Relaxed surfaces of NaZnN (I4/mmm)

Miller indices refer to the conventional cell with roughly a = 9.0 Å, c = 4.9 Å. A slab's termination, or an adsorbate's site, needn't be the most stable one. Unless it was free, the lattice is the bulk crystal's, which may come from another functional.

A (001) slab (20 N, 20 Na and 20 Zn atoms), relaxed in r2SCAN+rVV10:
60
Lattice="9.183 0 0 0 9.183 0 0 0 24.3615" pbc="T T F"
N 2.599 0 7.44
N 6.584 0 7.44
Zn 1.335 1.335 7.362
Zn 7.848 1.335 7.362
Na 4.591 1.359 7.428
N 0 2.599 7.44
Na 1.359 4.591 7.428
Na 7.823 4.591 7.428
N 0 6.584 7.44
Zn 1.335 7.848 7.362
Na 4.591 7.823 7.428
Zn 7.848 7.848 7.362
Na 3.096 0 9.8
Na 6.087 0 9.8
N 4.591 2.002 9.772
Na 0 3.096 9.8
Zn 3.241 3.241 9.776
Zn 5.942 3.241 9.776
N 2.002 4.591 9.772
N 7.181 4.591 9.772
Zn 3.241 5.942 9.776
Zn 5.942 5.942 9.776
Na 0 6.087 9.8
N 4.591 7.181 9.772
N 2.59 0 12.181
N 6.593 0 12.181
Zn 1.346 1.346 12.181
Zn 7.837 1.346 12.181
Na 4.591 1.469 12.181
N 0 2.59 12.181
Na 1.469 4.591 12.181
Na 7.714 4.591 12.181
N 0 6.593 12.181
Na 4.591 7.714 12.181
Zn 1.346 7.837 12.181
Zn 7.837 7.837 12.181
Na 3.096 0 14.561
Na 6.087 0 14.561
N 4.591 2.002 14.589
Na 0 3.096 14.561
Zn 3.241 3.241 14.586
Zn 5.942 3.241 14.586
N 2.002 4.591 14.589
N 7.181 4.591 14.589
Zn 3.241 5.942 14.586
Zn 5.942 5.942 14.586
Na 0 6.087 14.561
N 4.591 7.181 14.589
N 2.599 0 16.921
N 6.584 0 16.921
Na 4.591 1.359 16.934
N 0 2.599 16.921
Na 1.359 4.591 16.934
Na 7.823 4.591 16.934
N 0 6.584 16.921
Na 4.591 7.823 16.934
Zn 1.335 1.335 16.999
Zn 7.848 1.335 16.999
Zn 1.335 7.848 16.999
Zn 7.848 7.848 16.999

A (101) slab (12 N, 12 Na and 12 Zn atoms), relaxed in r2SCAN+rVV10:
36
Lattice="6.9176 0 0 0.8225 6.8685 0 0 0 27.5206" pbc="T T F"
Na 4.108 5.183 7.492
N 6.105 5.438 8.391
Zn 0.913 5.068 8.761
Zn 5.247 0.28 8.984
Na 3.05 2.508 9.044
N 2.66 4.851 9.318
N 5.243 1.957 9.707
Zn 2.717 6.564 10.026
Zn 6.996 1.772 10.184
Na 5.023 4.281 10.2
N 1.804 1.399 10.702
Na 2.123 3.804 11.579
Na 4.06 1.569 11.743
N 4.35 3.919 12.575
Na 1.269 1.085 13.066
Zn 6.085 3.626 13.086
Zn 4.289 5.636 13.206
N 0.902 3.47 13.653
N 3.548 0.479 13.867
Zn 0.984 5.181 14.314
Zn 5.282 0.323 14.434
Na 3.181 2.863 14.455
N 0.1 0.03 14.946
Na 0.39 2.38 15.778
Na 2.327 0.145 15.941
N 2.646 2.55 16.818
Zn 4.372 2.177 17.336
Na 7.167 6.536 17.32
Zn 2.556 4.254 17.495
N 6.125 1.992 17.814
N 2.613 5.967 18.203
Na 1.4 1.441 18.477
Zn 6.121 3.669 18.537
Zn 4.36 5.749 18.76
N 6.085 5.38 19.13
Na 1.164 5.634 20.028
